Relaxed structures from a DFT study of ZrB2 (P6/mmm); AlB2-type structure, in shear on (10-10) along [0001]

They can include metastable forms, forms that only their symmetry keeps from distorting, and reference structures, such as a clean host or a free molecule. Many lattices were held, and may come from another functional.

The crystal (ZrB2), relaxed in r2SCAN with its shear strain held at 1.4% and its other strains free:
{"group": "C2/m", "cell": {"a": 5.488, "b": 3.168, "c": 3.552, "beta": 90.8}, "sites": [["B", "4i", 0.1667, 0.5, 0.5], ["Zr", "2a", 0, 0, 0]]}

The crystal (ZrB2), relaxed in r2SCAN with its shear strain held at 3.5% and its other strains free:
{"group": "C2/m", "cell": {"a": 5.495, "b": 3.168, "c": 3.552, "beta": 92.0}, "sites": [["B", "4i", 0.1666, 0.5, 0.5], ["Zr", "2a", 0, 0, 0]]}

The crystal (ZrB2), relaxed in r2SCAN with its shear strain held at 7% and its other strains free:
{"group": "C2/m", "cell": {"a": 5.52, "b": 3.168, "c": 3.556, "beta": 93.99}, "sites": [["B", "4i", 0.1665, 0.5, 0.5], ["Zr", "2a", 0, 0, 0]]}

The crystal (ZrB2), relaxed in r2SCAN with its shear strain held at 10.5% and its other strains free:
{"group": "C2/m", "cell": {"a": 5.559, "b": 3.169, "c": 3.562, "beta": 95.95}, "sites": [["B", "4i", 0.1665, 0.5, 0.5], ["Zr", "2a", 0, 0, 0]]}

The crystal (ZrB2), relaxed in r2SCAN with its shear strain held at 14% and its other strains free:
{"group": "C2/m", "cell": {"a": 5.617, "b": 3.169, "c": 3.569, "beta": 97.86}, "sites": [["B", "4i", 0.1664, 0.5, 0.5001], ["Zr", "2a", 0, 0, 0]]}

The crystal (ZrB2), relaxed in r2SCAN with its shear strain held at 17.5% and its other strains free:
{"group": "C2/m", "cell": {"a": 5.693, "b": 3.169, "c": 3.577, "beta": 99.71}, "sites": [["B", "4i", 0.1665, 0.5, 0.4999], ["Zr", "2a", 0, 0, 0]]}

The crystal (ZrB2), relaxed in r2SCAN with its shear strain held at 21% and its other strains free:
{"group": "C2/m", "cell": {"a": 5.792, "b": 3.167, "c": 3.583, "beta": 101.47}, "sites": [["B", "4i", 0.1669, 0.5, 0.4994], ["Zr", "2a", 0, 0, 0]]}

The crystal (ZrB2), relaxed in r2SCAN with its shear strain held at 24.5% and its other strains free:
{"group": "C2/m", "cell": {"a": 5.91, "b": 3.167, "c": 3.588, "beta": 103.15}, "sites": [["B", "4i", 0.1677, 0.5, 0.4988], ["Zr", "2a", 0, 0, 0]]}

The crystal (ZrB2), relaxed in r2SCAN with its shear strain held at 28% and its other strains free:
{"group": "C2/m", "cell": {"a": 6.736, "b": 3.148, "c": 3.451, "beta": 103.18}, "sites": [["B", "4i", 0.2064, 0.5, 0.4581], ["Zr", "2a", 0, 0, 0]]}

The crystal (ZrB2), relaxed in r2SCAN with its shear strain held at 27.12% and its other strains free:
{"group": "C2/m", "cell": {"a": 6.012, "b": 3.168, "c": 3.591, "beta": 104.33}, "sites": [["B", "4i", 0.1694, 0.5, 0.4971], ["Zr", "2a", 0, 0, 0]]}

The crystal (ZrB2), relaxed in r2SCAN with its shear strain held at 27.56% and its other strains free:
{"group": "C2/m", "cell": {"a": 6.035, "b": 3.168, "c": 3.591, "beta": 104.51}, "sites": [["B", "4i", 0.1701, 0.5, 0.4963], ["Zr", "2a", 0, 0, 0]]}

The crystal (ZrB2), relaxed in r2SCAN with its shear strain held at 27.56% and its other strains free:
{"group": "C2/m", "cell": {"a": 6.7, "b": 3.147, "c": 3.453, "beta": 103.04}, "sites": [["B", "4i", 0.2056, 0.5, 0.4593], ["Zr", "2a", 0, 0, 0]]}

The crystal (ZrB2), relaxed in r2SCAN with its shear strain held at 27.12% and its other strains free:
{"group": "C2/m", "cell": {"a": 6.057, "b": 3.164, "c": 3.584, "beta": 104.22}, "sites": [["B", "4i", 0.1734, 0.5, 0.4933], ["Zr", "2a", 0, 0, 0]]}

The crystal (ZrB2), relaxed in r2SCAN with its shear strain held at 26.25% and its other strains free:
{"group": "C2/m", "cell": {"a": 6.007, "b": 3.164, "c": 3.586, "beta": 103.87}, "sites": [["B", "4i", 0.1717, 0.5, 0.4951], ["Zr", "2a", 0, 0, 0]]}

The crystal (ZrB2), relaxed in PBEsol with its shear strain held at 1.4% and its other strains free:
{"group": "C2/m", "cell": {"a": 5.467, "b": 3.156, "c": 3.508, "beta": 90.8}, "sites": [["B", "4i", 0.1667, 0.5, 0.5], ["Zr", "2a", 0, 0, 0]]}

The crystal (ZrB2), relaxed in PBEsol with its shear strain held at 3.5% and its other strains free:
{"group": "C2/m", "cell": {"a": 5.474, "b": 3.156, "c": 3.508, "beta": 92.0}, "sites": [["B", "4i", 0.1666, 0.5, 0.5], ["Zr", "2a", 0, 0, 0]]}

The crystal (ZrB2), relaxed in PBEsol with its shear strain held at 7% and its other strains free:
{"group": "C2/m", "cell": {"a": 5.498, "b": 3.156, "c": 3.512, "beta": 93.99}, "sites": [["B", "4i", 0.1665, 0.5, 0.5001], ["Zr", "2a", 0, 0, 0]]}

The crystal (ZrB2), relaxed in PBEsol with its shear strain held at 10.5% and its other strains free:
{"group": "C2/m", "cell": {"a": 5.539, "b": 3.156, "c": 3.516, "beta": 95.95}, "sites": [["B", "4i", 0.1662, 0.5, 0.5002], ["Zr", "2a", 0, 0, 0]]}

The crystal (ZrB2), relaxed in PBEsol with its shear strain held at 14% and its other strains free:
{"group": "C2/m", "cell": {"a": 5.597, "b": 3.157, "c": 3.522, "beta": 97.86}, "sites": [["B", "4i", 0.166, 0.5, 0.5004], ["Zr", "2a", 0, 0, 0]]}

The crystal (ZrB2), relaxed in PBEsol with its shear strain held at 17.5% and its other strains free:
{"group": "C2/m", "cell": {"a": 5.674, "b": 3.157, "c": 3.528, "beta": 99.71}, "sites": [["B", "4i", 0.1658, 0.5, 0.5005], ["Zr", "2a", 0, 0, 0]]}

The crystal (ZrB2), relaxed in PBEsol with its shear strain held at 21% and its other strains free:
{"group": "C2/m", "cell": {"a": 5.769, "b": 3.155, "c": 3.533, "beta": 101.48}, "sites": [["B", "4i", 0.1657, 0.5, 0.5007], ["Zr", "2a", 0, 0, 0]]}

The crystal (ZrB2), relaxed in PBEsol with its shear strain held at 24.5% and its other strains free:
{"group": "C2/m", "cell": {"a": 5.883, "b": 3.155, "c": 3.536, "beta": 103.16}, "sites": [["B", "4i", 0.1659, 0.5, 0.5011], ["Zr", "2a", 0, 0, 0]]}

The crystal (ZrB2), relaxed in PBEsol with its shear strain held at 28% and its other strains free:
{"group": "C2/m", "cell": {"a": 6.012, "b": 3.155, "c": 3.538, "beta": 104.75}, "sites": [["B", "4i", 0.1665, 0.5, 0.5011], ["Zr", "2a", 0, 0, 0]]}

The crystal (ZrB2), relaxed in PBEsol with its shear strain held at 31.5% and its other strains free:
{"group": "C2/m", "cell": {"a": 6.928, "b": 3.146, "c": 3.347, "beta": 104.39}, "sites": [["B", "4i", 0.207, 0.5, 0.4586], ["Zr", "2a", 0, 0, 0]]}

The crystal (ZrB2), relaxed in PBEsol with its shear strain held at 29.75% and its other strains free:
{"group": "C2/m", "cell": {"a": 6.079, "b": 3.157, "c": 3.539, "beta": 105.51}, "sites": [["B", "4i", 0.1672, 0.5, 0.5009], ["Zr", "2a", 0, 0, 0]]}

The crystal (ZrB2), relaxed in PBEsol with its shear strain held at 30.63% and its other strains free:
{"group": "C2/m", "cell": {"a": 6.849, "b": 3.147, "c": 3.362, "beta": 104.15}, "sites": [["B", "4i", 0.2056, 0.5, 0.4587], ["Zr", "2a", 0, 0, 0]]}

The crystal (ZrB2), relaxed in RPBE with its shear strain held at 1.4% and its other strains free:
{"group": "C2/m", "cell": {"a": 5.522, "b": 3.187, "c": 3.561, "beta": 90.8}, "sites": [["B", "4i", 0.1667, 0.5, 0.5], ["Zr", "2a", 0, 0, 0]]}

The crystal (ZrB2), relaxed in RPBE with its shear strain held at 3.5% and its other strains free:
{"group": "C2/m", "cell": {"a": 5.529, "b": 3.187, "c": 3.561, "beta": 92.0}, "sites": [["B", "4i", 0.1666, 0.5, 0.5], ["Zr", "2a", 0, 0, 0]]}

The crystal (ZrB2), relaxed in RPBE with its shear strain held at 7% and its other strains free:
{"group": "C2/m", "cell": {"a": 5.554, "b": 3.188, "c": 3.566, "beta": 93.99}, "sites": [["B", "4i", 0.1665, 0.5, 0.5], ["Zr", "2a", 0, 0, 0]]}

The crystal (ZrB2), relaxed in RPBE with its shear strain held at 10.5% and its other strains free:
{"group": "C2/m", "cell": {"a": 5.594, "b": 3.188, "c": 3.571, "beta": 95.95}, "sites": [["B", "4i", 0.1664, 0.5, 0.5001], ["Zr", "2a", 0, 0, 0]]}

The crystal (ZrB2), relaxed in RPBE with its shear strain held at 14% and its other strains free:
{"group": "C2/m", "cell": {"a": 5.652, "b": 3.188, "c": 3.579, "beta": 97.86}, "sites": [["B", "4i", 0.1662, 0.5, 0.5002], ["Zr", "2a", 0, 0, 0]]}

The crystal (ZrB2), relaxed in RPBE with its shear strain held at 17.5% and its other strains free:
{"group": "C2/m", "cell": {"a": 5.728, "b": 3.187, "c": 3.587, "beta": 99.71}, "sites": [["B", "4i", 0.1662, 0.5, 0.5001], ["Zr", "2a", 0, 0, 0]]}

The crystal (ZrB2), relaxed in RPBE with its shear strain held at 21% and its other strains free:
{"group": "C2/m", "cell": {"a": 5.825, "b": 3.185, "c": 3.595, "beta": 101.48}, "sites": [["B", "4i", 0.1663, 0.5, 0.4999], ["Zr", "2a", 0, 0, 0]]}

The crystal (ZrB2), relaxed in RPBE with its shear strain held at 24.5% and its other strains free:
{"group": "C2/m", "cell": {"a": 5.94, "b": 3.185, "c": 3.6, "beta": 103.16}, "sites": [["B", "4i", 0.1669, 0.5, 0.4997], ["Zr", "2a", 0, 0, 0]]}

The crystal (ZrB2), relaxed in RPBE with its shear strain held at 28% and its other strains free:
{"group": "C2/m", "cell": {"a": 6.073, "b": 3.185, "c": 3.605, "beta": 104.75}, "sites": [["B", "4i", 0.168, 0.5, 0.4988], ["Zr", "2a", 0, 0, 0]]}

The crystal (ZrB2), relaxed in RPBE with its shear strain held at 31.5% and its other strains free:
{"group": "C2/m", "cell": {"a": 6.999, "b": 3.17, "c": 3.436, "beta": 104.39}, "sites": [["B", "4i", 0.2087, 0.5, 0.4553], ["Zr", "2a", 0, 0, 0]]}

The crystal (ZrB2), relaxed in RPBE with its shear strain held at 29.75% and its other strains free:
{"group": "C2/m", "cell": {"a": 6.865, "b": 3.171, "c": 3.456, "beta": 103.84}, "sites": [["B", "4i", 0.2065, 0.5, 0.4572], ["Zr", "2a", 0, 0, 0]]}

The crystal (ZrB2), relaxed in RPBE with its shear strain held at 28.88% and its other strains free:
{"group": "C2/m", "cell": {"a": 6.786, "b": 3.173, "c": 3.466, "beta": 103.59}, "sites": [["B", "4i", 0.2052, 0.5, 0.9582], ["Zr", "2c", 0, 0, 0.5]]}

The crystal (ZrB2), relaxed in RPBE with its shear strain held at 28.44% and its other strains free:
{"group": "C2/m", "cell": {"a": 6.091, "b": 3.186, "c": 3.606, "beta": 104.94}, "sites": [["B", "4i", 0.1685, 0.5, 0.4983], ["Zr", "2a", 0, 0, 0]]}

The crystal (ZrB2), relaxed in RPBE with its shear strain held at 28.44% and its other strains free:
{"group": "C2/m", "cell": {"a": 6.777, "b": 3.171, "c": 3.457, "beta": 103.4}, "sites": [["B", "4i", 0.2051, 0.5, 0.96], ["Zr", "2c", 0, 0, 0.5]]}

The crystal (ZrB2), relaxed in RPBE with its shear strain held at 28% and its other strains free:
{"group": "C2/m", "cell": {"a": 6.117, "b": 3.183, "c": 3.6, "beta": 104.64}, "sites": [["B", "4i", 0.1723, 0.5, 0.4946], ["Zr", "2a", 0, 0, 0]]}
